Relaxed crystal structures

TiTaS2 (P-6m2), relaxed in r2SCAN:
{"group": "P-6m2", "cell": {"a": 3.268, "c": 6.51}, "sites": [["Ti", "1a", 0, 0, 0], ["Ta", "1b", 0, 0, 0.5], ["S", "2h", "1/3", "2/3", 0.2456]]}

TiSi (P-6m2), relaxed in r2SCAN:
{"group": "P-6m2", "cell": {"a": 3.911, "c": 2.718}, "sites": [["Ti", "1a", 0, 0, 0], ["Si", "1d", "1/3", "2/3", 0.5]]}

ScP (P-6m2), relaxed in r2SCAN:
{"group": "P-6m2", "cell": {"a": 3.678, "c": 3.34}, "sites": [["Sc", "1a", 0, 0, 0], ["P", "1d", "1/3", "2/3", 0.5]]}

TiMoS2 (P-6m2), relaxed in r2SCAN:
{"group": "P-6m2", "cell": {"a": 3.233, "c": 6.431}, "sites": [["Ti", "1a", 0, 0, 0], ["Mo", "1b", 0, 0, 0.5], ["S", "2h", "1/3", "2/3", 0.2441]]}
